Relaxed point defects in Sm4Pd2ZnCdO12 (P-1)

Each is one defect in a periodic cell, named by the atoms that it adds and removes. Nearby atoms may have rearranged, and its site needn't be the most stable one. Unless it was free, the lattice is the bulk crystal's, which may come from another functional.

One Zn vacancy (Cd10O120Pd20Sm40Zn9, charge -2), relaxed in r2SCAN:
199
Lattice="-10.8675 5.797 7.8204 -10.8731 5.842 -7.815 -5.428 -11.6452 -7.8" pbc="T T T"
O -14.582 -1.131 -12.171
O -15.199 -3.899 -12.096
Pd -19.086 -2.856 -11.712
Pd -13.572 -2.841 -11.717
O -11.875 -7.64 -11.325
O -12.605 -4.598 -11.256
O -18.134 -4.541 -11.286
O -17.405 -1.756 -11.345
Sm -16.427 -3.454 -9.956
O -19.741 -2.58 -9.87
O -14.27 -2.597 -9.881
Sm -13.566 -6.241 -9.844
Sm -11.014 -3.337 -9.801
Sm -18.904 -0.404 -9.795
Sm -13.473 -0.396 -9.783
O -10.261 -5.565 -9.745
O -15.688 0.264 -9.738
O -15.705 -5.606 -9.609
O -17.186 -1.734 -8.386
O -11.812 4.174 -8.411
O -7.052 -10.582 -8.325
O -11.773 -7.532 -8.327
O -17.934 -4.818 -8.271
O -12.531 -4.808 -8.304
O -22.658 -1.707 -8.31
O -11.783 -1.689 -8.313
O -17.944 1.026 -8.27
O -12.515 1.049 -8.261
Cd -8.162 -8.741 -7.819
Pd -10.882 -5.818 -7.826
Cd -18.993 -2.923 -7.837
Cd -13.607 -2.929 -7.827
Pd -21.752 0.004 -7.789
Pd -16.302 -0.014 -7.824
Pd -10.871 0.032 -7.787
Cd -19.017 2.911 -7.796
Cd -13.565 2.947 -7.783
O -9.229 -6.836 -7.362
O -9.971 -4.103 -7.306
O -20.11 -1.04 -7.317
O -14.658 -1.032 -7.35
O -9.229 -1.008 -7.341
O -20.824 1.706 -7.267
O -15.389 1.707 -7.297
O -14.641 4.826 -7.306
O -15.361 -4.156 -7.202
O -9.987 1.752 -7.225
O -11.47 5.623 -6.002
O -11.491 -6.059 -5.9
O -6.051 -6.051 -5.891
O -16.927 -0.265 -5.904
O -22.423 -0.242 -5.877
O -11.485 -0.246 -5.872
O -16.911 5.582 -5.865
Sm -10.732 -8.287 -5.809
Sm -5.341 -8.295 -5.8
Sm -13.701 -5.408 -5.799
Sm -8.271 -5.395 -5.835
Sm -21.594 -2.46 -5.807
Sm -16.176 -2.485 -5.815
Sm -10.751 -2.472 -5.818
Sm -19.132 0.415 -5.818
Sm -13.699 0.414 -5.828
Sm -8.269 0.422 -5.815
Sm -21.617 3.349 -5.797
Sm -16.158 3.355 -5.809
Sm -13.608 6.258 -5.765
O -7.529 -8.968 -5.741
O -18.351 -3.183 -5.747
O -12.918 -3.175 -5.747
O -7.485 -3.172 -5.745
Sm -24.72 0.432 -5.7
O -23.774 2.641 -5.732
O -18.333 2.635 -5.731
O -12.903 2.615 -5.729
Sm -10.745 3.471 -5.653
O -9.192 -6.956 -4.368
O -20.023 -1.186 -4.351
O -14.597 -1.204 -4.357
O -9.161 -1.197 -4.351
O -20.012 4.634 -4.35
O -14.568 4.615 -4.354
O -15.23 -4.028 -4.296
O -9.8 -4.024 -4.309
O -4.361 -4.032 -4.307
O -20.669 1.784 -4.302
O -15.276 1.755 -4.315
O -9.767 1.773 -4.265
O -9.038 4.559 -4.323
O -15.297 7.658 -4.284
Zn -10.868 -5.826 -3.894
Zn -5.437 -5.82 -3.901
Pd -19.022 -2.917 -3.902
Pd -13.583 -2.915 -3.899
Pd -8.15 -2.912 -3.898
Zn -21.773 -0.005 -3.907
Zn -16.31 -0.004 -3.905
Zn -10.863 -0.004 -3.895
Zn -5.432 0.002 -3.901
Pd -19.02 2.907 -3.895
Pd -13.6 2.858 -3.894
Pd -8.086 2.874 -3.898
Zn -21.73 5.819 -3.885
Zn -16.267 5.82 -3.882
O -11.94 -7.617 -3.473
O -12.573 -4.644 -3.452
O -17.377 -1.784 -3.496
O -11.938 -1.793 -3.488
O -6.5 -1.8 -3.486
O -11.974 3.916 -3.514
O -17.371 4.03 -3.488
O -22.764 4.06 -3.475
O -18.016 -4.631 -3.442
O -7.139 -4.628 -3.444
O -12.591 1.148 -3.439
O -7.107 1.132 -3.428
O -18.028 1.18 -3.439
O -18.017 7 -3.438
O -14.246 -2.652 -2.051
O -8.814 -2.653 -2.051
O -19.701 -2.65 -2.063
O -8.77 3.143 -2.054
O -19.706 3.179 -2.059
O -14.266 3.174 -2.058
Sm -13.319 5.382 -2.089
Sm -13.459 -6.262 -1.963
O -15.656 -5.577 -1.96
Sm -16.425 -3.359 -1.999
Sm -10.997 -3.359 -1.985
Sm -5.548 -3.352 -1.978
O -3.381 -2.649 -2.048
Sm -18.919 -0.43 -1.973
Sm -13.472 -0.434 -1.956
Sm -8.028 -0.43 -1.96
Sm -2.598 -0.416 -1.997
Sm -16.423 2.466 -1.993
Sm -10.958 2.47 -1.995
Sm -5.566 2.462 -1.986
Sm -18.909 5.4 -1.971
Sm -21.865 8.299 -1.975
Sm -16.446 8.275 -1.982
O -19.689 8.998 -2.043
O -10.247 -5.584 -1.898
O -15.69 0.227 -1.913
O -10.249 0.226 -1.905
O -4.808 0.235 -1.896
O -21.113 6.08 -1.886
O -15.616 6.056 -1.912
O -12.48 -4.783 -0.5
O -17.229 -1.714 -0.518
O -11.785 -1.717 -0.5
O -6.328 -1.721 -0.489
O -17.943 1.023 -0.458
O -17.216 4.109 -0.523
O -11.756 4.101 -0.509
O -17.93 6.855 -0.473
O -12.501 1.021 -0.443
O -7.07 1.012 -0.433
Pd -16.298 -5.842 -0.029
Cd -13.59 -2.95 0.027
Pd -16.305 -0.014 0.007
Pd -10.862 -0.014 0.018
Pd -5.417 -0.007 0.031
Cd -19.023 2.903 0.006
Cd -13.577 2.921 -0.002
Cd -8.137 2.916 0.025
Pd -16.288 5.81 -0.001
Cd -19.047 8.737 0.047
Pd -10.869 5.814 0.054
O -15.41 -4.13 0.537
O -9.223 -1.05 0.484
O -14.665 -1.049 0.468
O -15.382 1.689 0.526
O -9.937 1.686 0.543
O -4.526 1.706 0.533
O -14.687 4.754 0.526
O -9.246 4.759 0.528
O -15.382 7.521 0.52
O -20.108 10.63 0.485
O -11.477 -0.255 1.938
O -16.921 5.556 1.924
Sm -13.695 0.406 1.981
Sm -8.248 0.402 1.998
Sm -16.17 3.331 2.011
Sm -10.742 3.331 2.024
O -11.509 5.55 1.986
Sm -13.707 6.234 1.988
O -12.921 2.624 2.077
O -7.465 2.621 2.088
O -18.299 8.395 2.081
O -9.79 1.757 3.521
O -14.594 4.617 3.478
O -9.15 4.603 3.466
O -15.226 7.59 3.498
Pd -13.584 2.887 3.924
Pd -8.145 2.889 3.927
Zn -10.869 5.808 3.913
O -11.937 4 4.321
O -12.57 1.176 4.382

Zn in place of one Pd atom (Cd10O120Pd19Sm40Zn11, charge -2), relaxed in r2SCAN:
200
Lattice="-10.8675 5.797 7.8204 -10.8731 5.842 -7.815 -5.428 -11.6452 -7.8" pbc="T T T"
O -15.311 -4.079 -12.094
O -14.668 -1.035 -12.143
Zn -16.319 -5.771 -11.742
Pd -19.028 -2.908 -11.701
Zn -13.585 -2.888 -11.712
O -11.91 -7.668 -11.326
O -12.502 -4.755 -11.281
O -17.391 -1.788 -11.298
O -18.067 -4.638 -11.241
O -8.809 -8.469 -9.858
Sm -11.05 -3.334 -9.875
O -19.718 -2.622 -9.868
O -14.213 -2.645 -9.854
Sm -13.487 -0.456 -9.871
Sm -13.467 -6.22 -9.827
Sm -16.341 -3.338 -9.835
Sm -18.883 -0.419 -9.793
O -15.702 -5.594 -9.699
O -10.21 -5.559 -9.694
O -15.701 0.255 -9.706
O -7.076 -10.62 -8.268
O -11.767 -7.523 -8.334
O -12.505 -4.799 -8.267
O -22.647 -1.707 -8.329
O -17.201 -1.708 -8.332
O -11.747 -1.713 -8.316
O -17.948 1.042 -8.274
O -12.518 1.011 -8.304
O -11.778 4.128 -8.343
O -17.949 -4.811 -8.233
Cd -8.12 -8.725 -7.777
Pd -10.859 -5.82 -7.799
Cd -19.002 -2.916 -7.816
Cd -13.583 -2.898 -7.81
Cd -8.178 -2.911 -7.832
Pd -21.729 -0.001 -7.811
Pd -16.31 0.005 -7.792
Pd -10.865 0.01 -7.812
Cd -19.036 2.919 -7.787
Cd -13.576 2.904 -7.814
Pd -10.877 5.843 -7.81
O -9.225 -6.862 -7.325
O -15.381 -4.139 -7.254
O -20.091 -1.038 -7.331
O -14.692 -1.038 -7.288
O -9.221 -1.015 -7.34
O -20.837 1.713 -7.272
O -15.392 1.711 -7.274
O -9.964 1.725 -7.279
O -14.663 4.795 -7.345
O -9.942 -4.134 -7.241
O -11.488 -6.076 -5.873
O -6.088 -6.074 -5.914
O -16.941 -0.251 -5.868
O -22.336 -0.249 -5.897
O -11.487 -0.245 -5.886
O -16.919 5.587 -5.886
O -11.526 5.563 -5.914
Sm -10.735 -8.299 -5.801
Sm -13.7 -5.409 -5.82
Sm -8.273 -5.399 -5.819
O -7.489 -3.167 -5.75
Sm -21.606 -2.48 -5.797
Sm -16.172 -2.477 -5.801
Sm -10.744 -2.473 -5.819
Sm -19.158 0.424 -5.811
Sm -13.696 0.415 -5.819
Sm -8.268 0.426 -5.829
Sm -21.697 3.345 -5.769
Sm -16.166 3.354 -5.808
Sm -10.733 3.37 -5.806
Sm -13.711 6.257 -5.822
O -7.447 -9.025 -5.716
Sm -5.249 -8.3 -5.733
O -18.35 -3.19 -5.734
O -12.917 -3.182 -5.74
Sm -24.55 0.465 -5.73
O -18.32 2.626 -5.735
O -12.906 2.636 -5.743
O -23.825 2.654 -5.749
O -9.153 -7.021 -4.356
O -9.16 -1.195 -4.359
O -19.969 4.643 -4.362
O -14.594 4.631 -4.362
O -15.225 -4.048 -4.293
O -9.802 -4.031 -4.297
O -4.387 -3.966 -4.283
O -20.028 -1.202 -4.335
O -14.591 -1.195 -4.341
O -20.647 1.794 -4.306
O -15.228 1.782 -4.305
O -9.804 1.786 -4.31
O -9.156 4.619 -4.346
O -15.257 7.619 -4.311
Zn -10.859 -5.833 -3.893
Zn -5.425 -5.796 -3.927
Pd -19.012 -2.928 -3.886
Pd -13.583 -2.919 -3.894
Pd -8.152 -2.911 -3.901
Zn -21.737 -0.038 -3.861
Zn -16.311 -0.004 -3.897
Zn -10.864 -0.002 -3.903
Zn -5.434 0.006 -3.903
Pd -19.01 2.913 -3.902
Pd -13.584 2.912 -3.903
Pd -8.144 2.897 -3.908
Zn -21.711 5.778 -3.859
Zn -16.305 5.825 -3.9
O -11.937 -7.62 -3.482
O -7.136 -4.635 -3.453
O -17.363 -1.807 -3.491
O -11.939 -1.79 -3.495
O -6.511 -1.782 -3.493
O -17.353 4.03 -3.491
O -11.942 4.048 -3.5
O -22.725 4.089 -3.507
O -18.002 -4.644 -3.43
O -12.575 -4.642 -3.447
O -18.013 1.183 -3.432
O -12.577 1.192 -3.445
O -7.143 1.171 -3.45
O -18.015 7.019 -3.44
O -8.815 -2.648 -2.055
O -3.394 -2.623 -2.055
O -19.719 3.188 -2.072
O -14.263 3.182 -2.062
O -8.807 3.174 -2.066
O -19.704 9.013 -2.06
Sm -13.466 -6.253 -1.967
Sm -16.421 -3.365 -1.969
Sm -10.993 -3.361 -1.988
Sm -5.559 -3.357 -1.99
O -14.248 -2.655 -2.048
Sm -18.892 -0.44 -1.968
Sm -13.466 -0.428 -1.97
Sm -8.038 -0.427 -1.967
Sm -2.6 -0.415 -1.98
Sm -16.43 2.461 -1.986
Sm -10.986 2.48 -1.999
Sm -5.552 2.47 -1.991
Sm -18.898 5.392 -1.979
Sm -13.464 5.402 -1.968
Sm -21.877 8.28 -1.995
Sm -16.444 8.295 -1.994
O -15.676 -5.593 -1.9
O -10.227 -5.588 -1.921
O -15.679 0.238 -1.915
O -10.246 0.247 -1.934
O -4.819 0.236 -1.916
O -21.083 6.088 -1.887
O -15.69 6.062 -1.916
O -12.473 -4.799 -0.499
O -17.224 -1.704 -0.546
O -11.784 -1.699 -0.535
O -6.347 -1.714 -0.507
O -17.94 1.023 -0.463
O -12.489 1.039 -0.488
O -7.065 1.03 -0.458
O -17.225 4.105 -0.51
O -11.79 4.104 -0.509
O -17.947 6.854 -0.457
Cd -13.583 -2.938 0.022
Pd -16.306 -0.018 0.011
Pd -10.862 -0.003 -0.007
Pd -5.428 -0.009 0.008
Cd -13.595 2.885 0.008
Cd -8.142 2.922 0.003
Pd -16.308 5.816 0.005
Pd -10.875 5.81 0.019
Cd -19.035 8.746 0.011
O -9.216 -1.027 0.445
O -15.418 -4.124 0.529
O -14.661 -1.038 0.48
O -15.399 1.686 0.545
O -9.946 1.704 0.52
O -4.512 1.702 0.523
O -14.672 4.778 0.471
O -9.248 4.768 0.5
O -15.39 7.521 0.52
O -20.091 10.639 0.503
O -11.462 -0.242 1.911
O -16.918 5.572 1.93
O -11.488 5.561 1.947
Sm -13.697 0.384 2.038
Sm -8.272 0.405 1.979
Sm -16.185 3.338 2.003
Sm -10.75 3.326 2.011
Sm -13.696 6.233 1.98
O -12.93 2.634 2.078
O -7.474 2.625 2.074
O -18.342 8.431 2.068
O -9.793 1.759 3.512
O -14.594 4.637 3.463
O -9.157 4.615 3.456
O -15.226 7.589 3.505
Pd -13.592 2.912 3.921
Pd -8.152 2.895 3.915
Zn -10.862 5.805 3.918
O -11.932 4.022 4.322
O -12.58 1.191 4.359
